Relaxed structures from a DFT study of Ge in place of Ga at the 180° domain wall on (10-10) in wurtzite GaN

They can include metastable forms and reference structures, such as a clean host or a free molecule. Learned potentials proposed many of the starting structures, and made any amorphous part.

The defect with the wall at one place (Ga107GeN108, charge +1), relaxed in r2SCAN+rVV10:
216
Lattice="10.3488 0 0 0 9.5308 0 0.0003 1.5883 24.8542" pbc="T T T"
N 2.86 2.295 0.973
Ga 4.839 2.295 0.98
N 8.035 2.295 0.974
Ga 10.014 2.295 0.981
N 2.86 5.471 0.973
Ga 4.839 5.472 0.98
N 8.035 5.472 0.974
Ga 10.014 5.471 0.981
N 2.86 8.649 0.973
Ga 4.839 8.649 0.979
N 8.035 8.649 0.974
Ga 10.014 8.649 0.98
Ga 2.234 0.707 1.85
Ga 2.234 7.06 1.85
Ga 7.408 7.06 1.85
N 0.293 0.706 1.87
N 5.467 0.706 1.868
Ga 7.408 0.706 1.85
N 0.293 3.883 1.872
Ga 2.234 3.883 1.851
N 5.468 3.883 1.869
Ga 7.408 3.883 1.851
N 0.293 7.06 1.869
N 5.467 7.06 1.868
N 2.871 0.706 3.698
Ga 4.817 0.706 3.7
N 8.046 0.706 3.699
Ga 9.991 0.706 3.702
N 2.871 3.883 3.7
Ga 4.817 3.883 3.701
N 8.046 3.883 3.7
Ga 9.992 3.883 3.705
N 2.871 7.06 3.698
Ga 4.817 7.06 3.7
N 8.046 7.06 3.699
Ga 9.991 7.061 3.702
N 0.285 2.293 4.621
Ga 2.236 2.294 4.607
N 5.46 2.294 4.617
Ga 7.41 2.295 4.607
N 0.285 5.474 4.621
Ga 2.236 5.472 4.607
N 5.46 5.472 4.617
Ga 7.41 5.472 4.607
N 0.285 8.649 4.62
Ga 2.235 8.649 4.606
N 5.459 8.649 4.616
Ga 7.409 8.649 4.605
Ga 4.82 2.295 6.444
Ga 9.995 2.294 6.448
Ga 4.82 5.471 6.444
Ga 9.995 5.473 6.448
Ga 4.82 8.649 6.443
Ga 9.992 8.648 6.445
N 2.87 2.294 6.453
N 8.047 2.294 6.452
N 2.87 5.473 6.453
N 8.047 5.473 6.452
N 2.871 8.649 6.45
N 8.044 8.649 6.452
N 0.285 0.699 7.382
Ga 2.236 0.705 7.357
N 5.457 0.706 7.369
Ga 7.404 0.707 7.354
N 0.284 3.883 7.37
Ga 2.234 3.883 7.358
N 5.458 3.883 7.367
Ga 7.407 3.883 7.357
N 0.284 7.067 7.382
Ga 2.236 7.062 7.357
N 5.456 7.061 7.369
Ga 7.404 7.059 7.354
N 2.866 0.702 9.206
Ga 4.822 0.707 9.197
N 8.046 0.707 9.204
Ga 9.987 0.725 9.196
N 2.871 3.883 9.203
Ga 4.821 3.883 9.195
N 8.046 3.883 9.202
Ga 9.995 3.883 9.194
Ga 9.987 7.042 9.196
N 2.866 7.065 9.206
Ga 4.822 7.059 9.197
N 8.046 7.059 9.204
N 0.286 2.295 10.121
Ga 2.233 2.297 10.106
N 5.454 2.294 10.118
Ga 7.397 2.298 10.105
N 0.286 5.472 10.121
Ga 2.233 5.47 10.106
N 5.454 5.472 10.118
Ga 7.397 5.468 10.105
Ga 2.249 8.649 10.113
N 5.465 8.649 10.123
Ga 7.401 8.649 10.087
N 0.263 8.649 10.181
N 2.876 2.291 11.949
N 8.058 2.295 11.945
Ga 9.991 2.307 11.947
N 2.876 5.476 11.95
N 8.059 5.471 11.945
Ga 9.991 5.46 11.947
N 2.886 8.649 11.95
N 8.117 8.649 11.95
Ga 4.825 2.295 11.958
Ga 4.825 5.471 11.958
Ga 4.831 8.649 11.959
Ge 9.997 8.649 11.959
N 0.278 3.883 12.84
Ga 2.263 3.883 12.84
N 5.446 3.883 12.839
Ga 7.424 3.883 12.838
Ga 7.43 7.044 12.845
N 0.257 7.112 12.811
Ga 2.281 7.062 12.839
N 5.461 7.064 12.836
N 0.257 10.185 12.811
Ga 2.281 10.235 12.839
N 5.46 10.233 12.836
Ga 7.429 10.254 12.845
Ga 0.343 3.883 14.79
N 2.319 3.883 14.774
Ga 5.511 3.883 14.788
N 7.491 3.883 14.773
Ga 0.34 7.068 14.802
N 2.306 7.058 14.764
Ga 5.516 7.061 14.789
N 7.497 7.062 14.774
Ga 0.34 10.229 14.802
N 2.306 10.239 14.764
Ga 5.516 10.236 14.789
N 7.497 10.235 14.774
Ga 2.945 2.297 15.661
N 4.883 2.292 15.665
Ga 8.116 2.297 15.662
N 10.059 2.291 15.656
Ga 2.945 5.47 15.661
N 4.883 5.474 15.665
Ga 8.116 5.47 15.662
N 10.059 5.476 15.656
Ga 2.941 8.649 15.659
N 4.88 8.649 15.664
Ga 8.113 8.649 15.668
N 10.055 8.649 15.669
Ga 0.36 2.294 17.511
N 2.304 2.293 17.493
Ga 5.533 2.294 17.513
N 7.48 2.294 17.495
Ga 0.359 5.473 17.511
N 2.304 5.473 17.493
Ga 5.533 5.472 17.512
N 7.48 5.472 17.495
Ga 0.359 8.649 17.521
N 2.304 8.649 17.492
Ga 5.531 8.649 17.514
N 7.477 8.649 17.498
Ga 2.941 3.883 18.416
N 4.891 3.883 18.413
Ga 8.114 3.883 18.417
N 10.065 3.883 18.408
Ga 2.942 7.06 18.418
N 4.89 7.06 18.414
Ga 8.114 7.059 18.419
N 10.064 7.059 18.413
Ga 2.942 10.237 18.418
N 4.891 10.237 18.414
Ga 8.114 10.238 18.419
N 10.064 10.238 18.413
N 2.303 3.883 20.246
N 7.478 3.883 20.248
N 2.303 7.06 20.247
N 7.478 7.06 20.25
N 2.303 10.237 20.247
N 7.478 10.237 20.25
Ga 0.354 3.883 20.256
Ga 5.528 3.883 20.258
Ga 0.354 7.06 20.259
Ga 5.528 7.06 20.259
Ga 0.354 10.238 20.259
Ga 5.528 10.237 20.259
Ga 2.946 2.295 21.162
N 4.892 2.295 21.166
Ga 8.12 2.295 21.163
N 10.066 2.296 21.166
Ga 2.946 5.471 21.162
N 4.892 5.471 21.166
Ga 8.12 5.471 21.163
N 10.066 5.471 21.166
Ga 2.946 8.649 21.163
N 4.892 8.649 21.167
Ga 8.12 8.649 21.163
N 10.066 8.649 21.166
Ga 0.356 2.295 23.014
N 2.296 2.295 22.996
Ga 5.53 2.295 23.014
N 7.471 2.295 22.997
Ga 0.356 5.471 23.014
N 2.296 5.472 22.996
Ga 5.53 5.471 23.014
N 7.471 5.472 22.997
Ga 0.356 8.648 23.014
N 2.296 8.649 22.997
Ga 5.53 8.648 23.014
N 7.471 8.648 22.997
Ga 2.924 3.883 23.884
N 4.904 3.883 23.892
Ga 8.099 3.883 23.885
N 10.078 3.883 23.893
Ga 2.924 7.06 23.884
N 4.904 7.06 23.892
Ga 8.099 7.06 23.885
N 10.078 7.06 23.893
Ga 2.924 10.237 23.884
N 4.904 10.237 23.892
Ga 8.099 10.237 23.884
N 10.078 10.237 23.892

The defect with the wall at one place (Ga107GeN108, charge +1), relaxed in r2SCAN+rVV10:
216
Lattice="10.3488 0 0 0 9.5308 0 0.0003 1.5883 24.8542" pbc="T T T"
N 2.861 2.295 0.973
Ga 4.84 2.295 0.981
N 8.036 2.295 0.973
Ga 10.014 2.295 0.981
N 2.861 5.471 0.973
Ga 4.84 5.472 0.98
N 8.036 5.471 0.973
Ga 10.014 5.471 0.981
N 2.861 8.649 0.972
Ga 4.84 8.649 0.98
N 8.036 8.649 0.973
Ga 10.014 8.649 0.98
Ga 2.234 0.707 1.849
Ga 7.408 0.706 1.849
Ga 2.234 3.883 1.85
Ga 7.408 3.883 1.85
Ga 2.234 7.06 1.849
Ga 7.408 7.06 1.849
N 0.293 0.706 1.87
N 5.467 0.706 1.869
N 0.293 3.883 1.872
N 5.468 3.883 1.869
N 0.293 7.06 1.869
N 5.467 7.06 1.869
N 2.869 0.706 3.698
Ga 4.815 0.706 3.7
N 8.044 0.706 3.698
Ga 9.989 0.706 3.701
N 2.869 3.883 3.699
Ga 4.815 3.883 3.701
N 8.044 3.883 3.699
Ga 9.99 3.883 3.704
N 2.869 7.06 3.698
Ga 4.815 7.06 3.7
N 8.044 7.06 3.698
Ga 9.989 7.061 3.701
N 0.283 2.293 4.621
Ga 2.233 2.294 4.607
N 5.457 2.295 4.617
Ga 7.407 2.295 4.606
N 0.283 5.474 4.621
Ga 2.233 5.472 4.606
N 5.457 5.472 4.617
Ga 7.407 5.472 4.606
N 0.282 8.649 4.62
Ga 2.233 8.649 4.605
N 5.457 8.649 4.616
Ga 7.406 8.649 4.605
Ga 4.816 2.295 6.444
Ga 9.991 2.294 6.447
Ga 4.816 5.471 6.444
Ga 9.991 5.473 6.447
N 2.867 8.649 6.45
Ga 4.816 8.649 6.443
Ga 9.988 8.649 6.444
N 2.866 2.294 6.452
N 8.043 2.294 6.452
N 2.866 5.473 6.452
N 8.043 5.473 6.452
N 8.04 8.649 6.451
N 0.28 0.699 7.381
Ga 2.232 0.705 7.357
N 5.452 0.706 7.37
Ga 7.4 0.707 7.354
N 0.28 3.883 7.369
Ga 2.23 3.883 7.358
N 5.454 3.883 7.367
Ga 7.402 3.883 7.358
N 0.28 7.067 7.381
Ga 2.232 7.061 7.357
N 5.452 7.061 7.37
Ga 7.4 7.059 7.354
N 2.86 0.702 9.204
Ga 4.816 0.707 9.196
N 8.04 0.707 9.203
Ga 9.98 0.725 9.193
N 2.865 3.883 9.202
Ga 4.814 3.883 9.193
N 8.04 3.883 9.202
Ga 9.988 3.883 9.191
Ga 9.98 7.042 9.193
N 2.861 7.064 9.204
Ga 4.816 7.059 9.195
N 8.04 7.059 9.203
N 0.28 2.295 10.12
Ga 2.231 2.297 10.111
N 5.448 2.295 10.118
Ga 7.394 2.299 10.11
N 0.28 5.472 10.12
Ga 2.231 5.47 10.111
N 5.448 5.472 10.118
Ga 7.394 5.468 10.11
Ga 2.248 8.649 10.117
N 5.462 8.649 10.124
Ga 7.401 8.649 10.092
N 0.258 8.649 10.181
N 8.041 2.295 11.949
Ga 9.983 2.309 11.939
N 8.042 5.472 11.949
Ga 9.983 5.458 11.939
N 2.86 2.291 11.953
Ga 4.818 2.295 11.952
N 2.86 5.475 11.953
Ga 4.818 5.471 11.952
N 2.87 8.649 11.95
Ga 4.824 8.649 11.953
N 8.106 8.649 11.951
Ge 9.993 8.649 11.953
N 0.26 7.112 12.837
N 0.259 10.185 12.837
N 0.28 3.883 12.867
Ga 2.231 3.883 12.866
N 5.451 3.883 12.867
Ga 7.394 3.883 12.866
Ga 7.4 7.043 12.873
Ga 2.247 7.064 12.861
N 5.463 7.065 12.865
Ga 2.246 10.234 12.861
N 5.463 10.233 12.865
Ga 7.4 10.254 12.873
N 2.88 3.883 14.695
Ga 4.821 3.883 14.718
N 8.052 3.883 14.695
Ga 9.99 3.883 14.717
N 2.875 7.061 14.689
Ga 4.822 7.06 14.718
N 8.052 7.062 14.696
Ga 9.985 7.066 14.737
N 2.875 10.236 14.689
Ga 4.822 10.237 14.718
N 8.052 10.235 14.696
Ga 9.984 10.231 14.738
N 0.278 2.29 15.575
Ga 2.26 2.296 15.588
N 5.446 2.293 15.591
Ga 7.423 2.298 15.592
N 0.278 5.476 15.575
Ga 2.26 5.47 15.588
N 5.446 5.473 15.591
Ga 7.424 5.469 15.592
N 0.278 8.649 15.59
Ga 2.259 8.649 15.592
N 5.442 8.649 15.593
Ga 7.418 8.648 15.594
Ga 0.343 2.293 17.537
N 2.32 2.294 17.52
Ga 5.516 2.294 17.543
N 7.495 2.294 17.524
Ga 0.343 5.473 17.537
N 2.321 5.472 17.52
Ga 5.516 5.472 17.543
N 7.496 5.472 17.524
Ga 0.346 8.648 17.547
N 2.323 8.649 17.523
Ga 5.514 8.649 17.546
N 7.494 8.648 17.524
Ga 2.948 3.883 18.408
N 4.888 3.883 18.419
Ga 8.123 3.883 18.409
N 10.064 3.883 18.41
Ga 2.949 7.059 18.411
N 4.888 7.059 18.421
Ga 8.122 7.06 18.411
N 10.063 7.059 18.416
Ga 2.949 10.238 18.411
N 4.888 10.238 18.421
Ga 8.122 10.237 18.411
N 10.063 10.238 18.416
N 2.31 3.883 20.246
N 7.485 3.883 20.247
N 2.309 7.06 20.247
N 7.485 7.06 20.248
N 2.309 10.237 20.248
N 7.485 10.237 20.248
Ga 0.363 3.883 20.261
Ga 5.538 3.883 20.265
Ga 0.363 7.059 20.265
Ga 5.538 7.06 20.267
Ga 0.363 10.238 20.265
Ga 5.538 10.237 20.267
Ga 2.95 2.295 21.16
N 4.897 2.295 21.168
Ga 8.124 2.295 21.16
N 10.071 2.296 21.165
Ga 2.95 5.471 21.16
N 4.897 5.471 21.168
Ga 8.125 5.471 21.16
N 10.071 5.471 21.166
Ga 2.95 8.649 21.161
N 4.897 8.649 21.168
Ga 8.125 8.649 21.161
N 10.071 8.649 21.166
Ga 0.36 2.295 23.015
N 2.3 2.295 22.996
Ga 5.535 2.295 23.016
N 7.475 2.295 22.996
Ga 0.36 5.471 23.015
N 2.3 5.471 22.996
Ga 5.535 5.471 23.016
N 7.475 5.471 22.996
Ga 0.36 8.648 23.015
N 2.3 8.648 22.996
Ga 5.535 8.648 23.016
N 7.475 8.648 22.997
Ga 2.928 3.883 23.883
N 4.907 3.883 23.893
Ga 8.102 3.883 23.884
N 10.082 3.883 23.893
Ga 2.928 7.06 23.883
N 4.907 7.06 23.893
Ga 8.102 7.06 23.884
N 10.082 7.06 23.892
Ga 2.928 10.237 23.883
N 4.907 10.237 23.892
Ga 8.102 10.237 23.883
N 10.081 10.237 23.892
